Relaxed structures: IrZr on amorphous HfSiO4

The learned potential PET-MAD made the oxide and the electrode by melting and quenching. DFT then relaxed the atoms toward forces of 0.1 eV/Å.

A periodic stack of oxide and electrode (Hf19Ir33O76Si19Zr32), relaxed in r2SCAN:
179
Lattice="10.5 0 0 0 10.5 0 0 0 25.9638" pbc="T T T"
Si 3.88 4.082 0.144
O 5.435 3.589 0.247
O 7.383 5.271 0.196
Si 6.587 6.712 0.238
O 3.555 8.297 0.251
Si 7.055 3.687 0.414
Si 3.142 9.845 0.359
O 7.566 7.889 0.71
O 0.147 6.324 0.782
O 6.948 0.218 0.892
O 4.237 0.272 1.1
Si 3.812 6.883 1.052
O 5.401 6.715 1.372
O 1.89 9.977 1.443
Si 0.269 10.408 1.363
O 3.188 3.68 1.546
O 7.757 3.103 1.728
O 0.125 3.568 1.775
O 9.84 9.202 1.839
Si 5.646 0.393 1.878
O 2.854 6.762 2.317
Hf 7.924 9.096 2.254
Hf 0.346 5.376 2.513
O 0.387 1.02 2.571
O 5.596 1.725 2.74
O 5.828 9.588 2.841
Hf 9.301 2.65 2.867
Si 3.143 3.802 3.145
O 8.347 0.476 3.372
Hf 2.236 0.321 3.608
O 1.996 4.822 3.643
O 2.938 2.263 3.666
O 9.325 4.571 3.694
O 7.766 7.903 3.78
O 4.552 4.145 3.891
O 0.424 6.916 3.932
O 3.048 8.987 3.887
Hf 2.688 6.933 4.403
Hf 5.025 2.147 4.57
O 4.754 7.123 4.565
O 7.871 2.592 4.678
Hf 5.031 9.17 4.772
Si 7.893 0.956 4.859
O 3.863 0.524 5.014
O 1.144 0.276 5.233
O 6.371 0.519 5.203
O 10.386 2.686 5.221
Si 7.754 7.488 5.342
O 7.452 5.861 5.492
Si 0.098 7.053 5.545
Hf 8.953 4.217 5.699
Hf 5.241 5.439 5.764
O 9.235 7.872 5.917
O 9.06 0.558 5.97
Si 0.05 1.268 5.963
O 5.676 3.416 6.013
O 3.24 5.558 5.978
O 1.507 7.67 5.998
O 10.301 5.554 6.112
O 6.592 8.387 6.066
O 4.018 8.979 6.526
Hf 2.813 10.45 7.154
O 0.763 1.263 7.446
Zr 6.086 3.158 8.01
Zr 5.422 8.726 8.036
Zr 2.9 5.381 8.086
Ir 5.542 5.882 8.418
Ir 4.663 0.906 8.756
Ir 8.557 3.093 8.936
Ir 0.237 4.819 8.874
Zr 10.339 10.417 8.992
Zr 8.036 5.61 9.17
Zr 1.525 2.525 9.364
Ir 3.516 7.488 9.575
Ir 2.296 9.787 9.604
Ir 4.075 3.454 9.735
Zr 7.144 0.45 9.889
Zr 0.701 7.301 9.952
Ir 6.786 7.865 10.145
Ir 8.937 9.149 10.805
Ir 2.281 5.18 10.909
Ir 9.633 1.55 10.972
Zr 5.117 5.84 11.073
Zr 6.871 3.141 11.201
Zr 3.873 1.137 11.255
Zr 10.145 4.303 11.454
Zr 0.864 10.208 11.94
Ir 1.812 2.641 12.027
Zr 2.95 7.901 12.172
Zr 5.706 8.972 12.3
Zr 8.264 6.855 12.359
Ir 4.198 3.862 12.524
Ir 0.596 6.981 12.524
Ir 5.862 1.262 13.13
Zr 8.364 10.457 13.223
Ir 8.308 2.785 13.405
Ir 3.061 10.47 13.602
Zr 2.022 5.101 13.785
Ir 4.53 6.63 13.792
Zr 6.411 4.565 14.038
Zr 0.375 2.216 14.129
Ir 9.8 4.941 14.066
Ir 6.928 8.066 14.382
Ir 9.573 7.709 14.541
Ir 0.412 10.119 14.642
Zr 3.997 2.584 14.783
Zr 5.132 9.947 15.129
Zr 2.22 8.079 15.176
Zr 7.21 1.72 15.687
Ir 7.905 5.994 15.78
Ir 8.563 9.833 15.86
Ir 0.568 6.267 16.248
Ir 3.168 5.615 16.446
Zr 2.274 0.633 16.528
Ir 1.448 3.553 16.456
Ir 5.963 3.933 16.482
Ir 10.078 1.353 16.624
Zr 9.155 3.943 16.613
Zr 5.452 6.923 16.624
Ir 4.869 1.251 17.193
Ir 0.43 9.085 17.234
Ir 3.615 8.916 17.383
Zr 8.676 7.555 17.545
Ir 6.523 9.228 17.531
Zr 3.658 3.46 18.049
Zr 1.79 7.235 18.41
Zr 8.867 0.036 18.48
Hf 0.486 2.614 18.76
O 9.496 4.039 18.99
Zr 4.987 10.142 19.268
O 9.368 6.726 19.487
O 2.312 2.412 19.651
O 10.303 1.024 19.907
Si 8.857 5.149 19.957
O 7.266 5.184 20.004
O 4.14 3.939 20.31
O 8.021 0.595 20.705
O 6.252 2.576 20.954
Si 3.02 2.958 21.021
Si 9.992 7.021 21.026
O 1.09 7.317 21.006
Si 9.507 1.136 21.307
Hf 5.919 4.522 21.273
O 9.614 5.446 21.412
O 5.538 0.058 21.497
Si 6.732 1.192 21.547
O 9.399 2.689 21.741
O 1.985 3.886 21.831
O 9.163 8.116 21.84
O 3.55 1.81 22.052
O 4.875 5.905 22.38
O 9.991 0.166 22.459
O 6.689 7.833 22.508
O 2.152 9.816 22.494
O 7.17 4.467 22.82
Hf 2.096 7.779 22.785
Hf 3.982 0.065 22.971
O 7.391 1.525 23.013
O 4.118 8.27 23.105
Si 5.383 7.178 23.226
Si 8.152 8.13 23.154
Hf 8.606 3.416 23.428
Hf 1.565 3.839 23.734
O 1.66 6.027 23.729
O 0.796 2.05 23.848
Hf 0.746 0.092 23.982
O 8.077 9.503 24.008
O 8.69 6.968 24.121
O 0.724 8.351 24.13
O 10.127 4.514 24.256
O 5.368 0.25 24.383
Hf 7.181 0.545 24.812
O 3.144 3.425 24.845
O 5.833 6.954 24.768
Hf 10.455 6.502 24.851
O 2.731 10.45 24.881
O 7.699 2.7 25.187
O 10.38 0.31 25.822
O 3.572 5.676 25.944

A periodic stack of oxide and electrode (Hf19Ir33O76Si19Zr32), relaxed in r2SCAN:
179
Lattice="10.5 0 0 0 10.5 0 0 0 26.4933" pbc="T T T"
O 6.211 0.851 0.138
Si 1.669 7.007 0.112
O 8.887 7.887 0.241
Hf 6.016 2.96 0.336
O 4.905 6.704 0.331
O 3.933 10.207 0.388
O 9.336 0.231 0.45
O 6.163 8.903 0.744
O 1.56 8.409 0.901
O 4.241 4.108 0.976
Si 5.4 10.289 1.076
Hf 2.091 10.477 1.214
O 2.32 6.061 1.29
O 9.019 5.724 1.484
Si 5.583 7.574 1.495
Hf 2.221 3.639 1.693
O 0.28 3.662 1.713
O 2.576 1.717 1.92
Si 9.32 0.437 2.075
O 6.699 3.767 2.077
O 6.821 7.002 2.305
O 0.404 0.234 2.527
Hf 8.632 7.666 2.539
O 4.37 8.027 2.465
O 5.399 0.197 2.6
O 8.8 1.869 2.586
Hf 9.049 3.88 2.618
O 8.528 9.619 2.599
Hf 2.368 7.431 2.871
O 2.548 9.493 3.115
O 0.375 7.567 3.319
Si 6.001 4.059 3.545
O 2.371 4.115 3.633
O 5.146 5.47 3.668
O 9.907 4.865 4.136
Hf 4.632 9.66 4.091
O 5.185 2.847 4.166
Hf 1.391 0.254 4.438
O 7.418 4.313 4.351
O 8.692 7.607 4.54
O 0.936 2.125 4.649
O 3.124 6.85 4.612
Si 10.246 7.906 4.838
Si 4.723 6.526 4.862
O 5.418 7.994 4.943
O 3.324 0.445 4.964
Si 1.874 3.407 4.996
O 0.211 9.38 5.233
O 5.86 0.138 5.349
Si 10.235 5.218 5.673
Hf 4.762 1.798 5.928
O 0.32 6.783 5.891
O 3.042 2.926 6.029
O 1.014 4.317 6.049
O 5.224 5.765 6.232
Hf 6.987 4.736 6.336
O 8.97 5.084 6.677
O 6.223 3.027 6.783
Zr 6.156 9.675 7.226
Zr 1.894 7.329 7.891
Ir 1.921 10.09 7.936
Zr 2.274 2.521 8.086
Ir 4.406 0.751 8.402
Zr 5.063 6.155 8.493
Ir 4.125 8.599 8.744
Zr 6.061 2.947 8.947
Ir 7.069 8.004 8.929
Zr 8.553 5.488 8.967
Ir 10.356 1.006 9.084
Zr 9.658 8.925 9.138
Ir 7.535 0.526 9.2
Ir 2.795 4.923 9.214
Ir 0.25 4.106 9.36
Ir 0.723 6.623 9.948
Ir 8.569 2.826 10.036
Ir 3.557 2.425 10.429
Zr 1.991 10.056 10.398
Zr 5.591 10.114 10.702
Ir 4.88 4.665 10.816
Zr 0.936 2.363 11.105
Zr 3.432 7.088 11.051
Ir 7.385 4.823 11.343
Zr 7.555 7.509 11.313
Ir 10.211 8.477 11.649
Zr 8.839 0.536 11.7
Ir 6.207 2.147 11.668
Ir 2.089 4.665 11.801
Zr 9.888 5.235 12.004
Ir 3.799 0.704 12.521
Ir 2.319 8.716 12.812
Ir 0.888 0.53 12.943
Ir 5.546 6.089 12.966
Zr 4.05 3.461 13.195
Ir 7.586 9.252 13.199
Zr 4.9 8.557 13.634
Zr 7.874 3.373 13.737
Zr 1.848 6.255 13.82
Zr 6.085 0.91 13.991
Zr 0.753 2.992 14.22
Ir 8.975 1.001 14.447
Zr 10.307 9.018 14.37
Zr 7.654 6.869 14.612
Ir 9.781 5.165 14.755
Zr 2.785 0.359 14.994
Zr 4.657 5.807 15.438
Ir 3.035 8.158 15.502
Ir 5.957 3.36 15.726
Ir 3.079 3.305 15.779
Ir 7.7 9.425 15.863
Ir 0.159 7.169 16.247
Ir 9.945 2.781 16.496
Zr 7.581 1.432 16.789
Zr 8.138 4.739 16.846
Ir 10.421 10.366 16.773
Zr 5.272 9.268 16.853
Ir 4.531 1.325 16.988
Zr 1.546 5.084 16.977
Ir 6.535 6.775 17.176
Zr 1.544 1.735 17.641
Zr 8.781 8.132 17.725
Zr 1.808 8.597 17.667
Ir 3.835 6.579 17.768
Zr 4.712 4.145 18.022
Si 4.037 1.409 19.159
O 2.381 1.361 19.71
O 4.481 2.992 19.802
O 4.808 0.638 20.474
O 3.245 8.616 20.517
O 1.622 6.345 20.908
O 7.273 2.413 21.039
O 4.266 6.2 21.197
Si 2.972 7.188 21.186
O 1.431 3.702 21.342
Hf 5.394 2.46 21.527
O 10.132 1.415 21.62
Hf 1.534 1.721 21.577
Si 1.144 5.152 21.924
Hf 4.066 9.909 21.865
O 6.745 5.391 22.1
O 8.069 9.894 22.121
O 5.664 8.788 22.237
Hf 8.324 1.353 22.306
O 1.918 10.222 22.325
O 10.146 5.44 22.413
Si 5.203 5.621 22.393
O 3.554 1.845 22.454
O 4.709 4.069 22.71
O 2.697 7.663 22.841
Si 7.148 8.828 22.901
O 6.044 1.091 22.987
O 7.968 7.472 23.177
O 2.198 5.225 23.26
Hf 8.383 5.503 23.263
O 8.432 3.307 23.598
O 1.504 2.221 23.731
O 4.736 6.489 23.688
Hf 3.308 3.238 24.044
Si 3.119 6.429 24.032
O 3.843 9.94 24.023
Hf 1.812 9.37 24.065
O 8.554 0.975 24.449
O 10.414 9.098 24.487
O 6.931 9.412 24.495
Hf 5.408 0.396 24.692
Si 8.742 2.517 24.994
O 4.688 2.262 25.123
O 3.404 5.201 25.239
O 8.541 5.622 25.234
O 2.449 7.466 25.193
Si 1.159 2.026 25.305
Hf 8.809 9.574 25.472
O 10.225 2.613 25.589
O 1.504 0.45 25.691
O 5.929 4.577 25.668
O 2.228 3.031 25.963
O 0.358 6.27 26.085
O 7.855 2.917 26.244
Si 4.627 5.22 26.328
Si 9.273 6.3 26.463

A periodic stack of oxide and electrode (Hf19Ir33O76Si19Zr32), relaxed in r2SCAN:
179
Lattice="10.5 0 0 0 10.5 0 0 0 27.0439" pbc="T T T"
O 9.238 3.43 0.014
Si 8.741 8.783 0.287
O 1.832 3.089 0.453
O 5.5 7.599 0.468
O 1.265 0.296 0.639
Hf 7.463 4.046 0.604
O 8.447 10.374 0.604
O 4.193 1.601 1.04
Hf 0.067 4.283 1.112
O 2.574 7.734 1.295
O 8.491 7.917 1.611
O 7.109 2.064 1.658
Hf 4.704 8.896 1.709
Si 7.578 0.494 1.805
Hf 2.056 1.616 1.821
O 5.638 4.287 1.839
O 8.729 4.975 1.926
O 6.165 10.226 2.061
O 0.562 6.184 2.361
O 0.334 2.704 2.48
O 3.199 10.169 2.529
Si 1.954 6.991 2.605
Hf 5.192 2.373 2.702
O 3.227 2.94 3.088
Hf 9.007 6.64 3.06
O 8.542 0.373 3.177
Hf 5.223 5.616 3.393
O 3.09 6.144 3.429
O 4.962 7.883 3.41
O 7.025 6.41 3.586
O 1.29 0.621 3.713
O 1.652 8.264 3.667
Si 2.268 9.822 3.802
Hf 10.131 1.934 4.234
O 5.881 3.782 4.284
O 8.672 8.402 4.312
O 4.774 1.403 4.384
O 8.402 2.847 4.418
Si 8.485 9.988 4.6
O 9.377 5.738 4.826
Hf 3.027 2.573 5.129
Hf 6.652 7.793 5.149
O 3.091 9.633 5.149
Hf 3.537 7.618 5.237
O 6.985 9.92 5.216
Si 7.09 3.244 5.265
O 0.957 2.798 5.423
O 5.06 6.198 5.371
O 9.578 0.313 5.478
O 6.553 2.038 6.202
O 5.106 8.613 6.165
Hf 5.207 0.231 6.265
O 3.039 4.148 6.282
O 7.556 4.382 6.332
Si 8.649 5.628 6.253
O 3.38 1.255 6.532
O 7.718 6.936 6.589
O 2.562 7.044 6.766
Hf 1.086 4.119 7.241
O 9.836 5.268 7.305
Zr 4.037 5.284 7.888
Zr 10.241 0.477 8.046
Zr 6.808 2.548 8.287
Zr 3.057 1.345 8.575
Zr 1.796 7.744 8.59
Ir 5.607 0.362 8.917
Zr 6.794 8.289 9.094
Ir 0.936 2.766 9.36
Zr 9.799 5.782 9.439
Ir 9.848 8.529 9.368
Ir 8.318 0.559 9.568
Ir 2.032 5.22 9.558
Ir 4.57 3.307 9.743
Ir 8.722 3.305 9.893
Ir 1.457 10.188 9.926
Ir 4.317 6.927 9.987
Zr 6.522 5.149 10.33
Zr 3.987 9.509 10.586
Ir 8.312 7.249 11.174
Ir 6.791 9.752 11.234
Zr 6.574 2.068 11.411
Zr 9.981 1.426 11.571
Zr 2.871 1.904 11.815
Ir 0.924 4.044 11.806
Zr 1.074 7.133 11.765
Ir 9.804 9.303 11.931
Zr 3.729 5.087 11.968
Zr 8.94 4.781 12.284
Zr 5.866 7.497 12.284
Ir 1.742 10.221 12.59
Ir 3.331 7.884 12.875
Ir 6.38 4.646 12.957
Ir 4.773 0.031 13.088
Zr 7.54 10.136 13.731
Ir 8.126 2.316 13.938
Ir 2.757 3.591 13.995
Zr 5.241 2.603 14.16
Zr 0.277 2.82 14.223
Ir 0.228 5.423 14.331
Zr 9.731 7.84 14.309
Ir 10.196 0.172 14.434
Ir 7.199 7.068 14.412
Ir 1.737 8.881 14.787
Zr 2.678 6.21 14.887
Zr 2.804 0.805 15.063
Zr 4.85 8.585 15.197
Zr 8.109 4.659 15.338
Ir 5.202 5.156 15.518
Ir 6.221 0.811 15.868
Ir 8.352 9.183 16.281
Zr 8.677 1.566 16.585
Ir 0.88 1.789 16.687
Ir 3.164 3.697 16.708
Ir 0.756 6.913 16.674
Ir 6.494 7.046 16.915
Zr 0.469 9.666 17.005
Ir 3.002 8.395 17.133
Zr 5.78 3.134 17.212
Ir 4.085 0.191 17.302
Zr 0.498 4.4 17.363
Zr 3.999 6.161 17.726
Ir 8.369 4.256 17.947
Zr 8.87 6.947 18.012
Zr 6.311 9.367 18.038
Zr 2.765 2.023 18.536
O 0.681 4.203 19.788
O 8.775 7.526 19.928
Si 9.479 4.481 20.043
O 6.75 9.28 20.166
O 2.991 3.028 20.542
O 9.018 3.056 20.738
Si 1.795 4.088 20.959
O 7.585 1.078 21.228
O 6.24 3.291 21.157
O 4.966 0.445 21.255
O 2.414 5.548 21.29
Si 6.493 10.41 21.269
Si 7.711 2.657 21.533
O 9.508 5.374 21.496
Hf 7.688 7.79 21.464
Hf 4.626 2.351 21.637
O 6.071 6.821 22.176
O 2.23 8.096 22.246
O 1.113 3.439 22.281
Si 2.277 6.524 22.596
O 6.957 9.578 22.64
O 9.045 7.49 22.88
Si 9.733 6.027 22.97
O 2.031 1.1 23.068
O 7.912 2.984 23.123
O 3.543 3.217 23.239
O 0.849 6.111 23.333
Si 1.959 2.674 23.427
O 3.701 6.267 23.426
Hf 2.524 9.681 23.384
O 5.585 1.665 23.509
Si 5.335 6.335 23.512
O 5.977 4.782 23.764
O 4.376 9.568 23.94
O 8.771 5.203 24.091
Si 7.536 4.154 24.169
Hf 6.016 10.406 24.28
Hf 4.84 3.147 24.89
O 1.449 3.167 24.864
O 5.775 7.154 24.855
O 1.746 9.158 25.003
O 3.74 1.6 25.544
O 6.892 3.416 25.528
O 3.603 4.338 25.86
Si 2.037 4.011 26.146
O 5.93 0.489 26.2
O 7.645 8.364 26.161
Si 6.513 7.175 26.326
O 1.063 5.204 26.63
Si 4.396 0.716 26.715
O 7.155 5.755 26.689
O 10.258 8.55 26.882
Hf 1.644 9.062 26.946
O 3.76 9.757 27.003
